Relaxed crystal structures

ZnNbN2 (R3m), relaxed in r2SCAN:
{"group": "R3m", "cell": {"a": 3.057, "c": 16.671}, "sites": [["Nb", "3a", 0, 0, 0], ["N", "3a", 0, 0, 0.4026], ["N", "3a", 0, 0, 0.2511], ["Zn", "3a", 0, 0, 0.5169]]}

ZrNb6Zn (P4mm), relaxed in r2SCAN:
{"group": "P4mm", "cell": {"a": 3.33, "c": 13.069}, "sites": [["Zn", "1a", 0, 0, 0], ["Zr", "1b", 0.5, 0.5, 0.1309], ["Nb", "1a", 0, 0, 0.2716], ["Nb", "1b", 0.5, 0.5, 0.3912], ["Nb", "1a", 0, 0, 0.5165], ["Nb", "1b", 0.5, 0.5, 0.6463], ["Nb", "1a", 0, 0, 0.768], ["Nb", "1b", 0.5, 0.5, 0.8872]]}

Zr2Nb5Zn (P4/mmm), relaxed in r2SCAN:
{"group": "P4/mmm", "cell": {"a": 3.335, "c": 13.487}, "sites": [["Zn", "1a", 0, 0, 0], ["Zr", "2h", 0.5, 0.5, 0.1265], ["Nb", "2g", 0, 0, 0.262], ["Nb", "2h", 0.5, 0.5, 0.3768], ["Nb", "1b", 0, 0, 0.5]]}

ZrTc2Zn (Fm-3m), relaxed in PBEsol:
{"group": "Fm-3m", "cell": {"a": 6.26}, "sites": [["Zr", "4a", 0, 0, 0], ["Zn", "4b", 0.5, 0.5, 0.5], ["Tc", "8c", 0.25, 0.25, 0.25]]}

ZrNb6Zn (Pmmm), relaxed in r2SCAN:
{"group": "Pmmm", "cell": {"a": 3.377, "b": 4.545, "c": 9.456}, "sites": [["Zn", "1a", 0, 0, 0], ["Zr", "1f", 0.5, 0.5, 0], ["Nb", "2r", 0, 0.5, 0.2576], ["Nb", "2s", 0.5, 0, 0.2457], ["Nb", "1c", 0, 0, 0.5], ["Nb", "1h", 0.5, 0.5, 0.5]]}

Zr3Nb4Zn (P4/mmm), relaxed in r2SCAN:
{"group": "P4/mmm", "cell": {"a": 3.378, "c": 13.572}, "sites": [["Zn", "1a", 0, 0, 0], ["Zr", "2h", 0.5, 0.5, 0.1228], ["Nb", "2g", 0, 0, 0.2554], ["Nb", "2h", 0.5, 0.5, 0.3611], ["Zr", "1b", 0, 0, 0.5]]}

Zr2Nb5Zn (P4mm), relaxed in r2SCAN:
{"group": "P4mm", "cell": {"a": 3.365, "c": 13.224}, "sites": [["Zn", "1a", 0, 0, 0], ["Zr", "1b", 0.5, 0.5, 0.1262], ["Nb", "1a", 0, 0, 0.2627], ["Nb", "1b", 0.5, 0.5, 0.3711], ["Zr", "1a", 0, 0, 0.5135], ["Nb", "1b", 0.5, 0.5, 0.6582], ["Nb", "1a", 0, 0, 0.7721], ["Nb", "1b", 0.5, 0.5, 0.8899]]}

Zr2Nb5Zn (R-3m), relaxed in r2SCAN:
{"group": "R-3m", "cell": {"a": 4.691, "c": 23.615}, "sites": [["Zn", "3a", 0, 0, 0], ["Nb", "6c", 0, 0, 0.1243], ["Nb", "6c", 0, 0, 0.2437], ["Zr", "6c", 0, 0, 0.3736], ["Nb", "3b", 0, 0, 0.5]]}
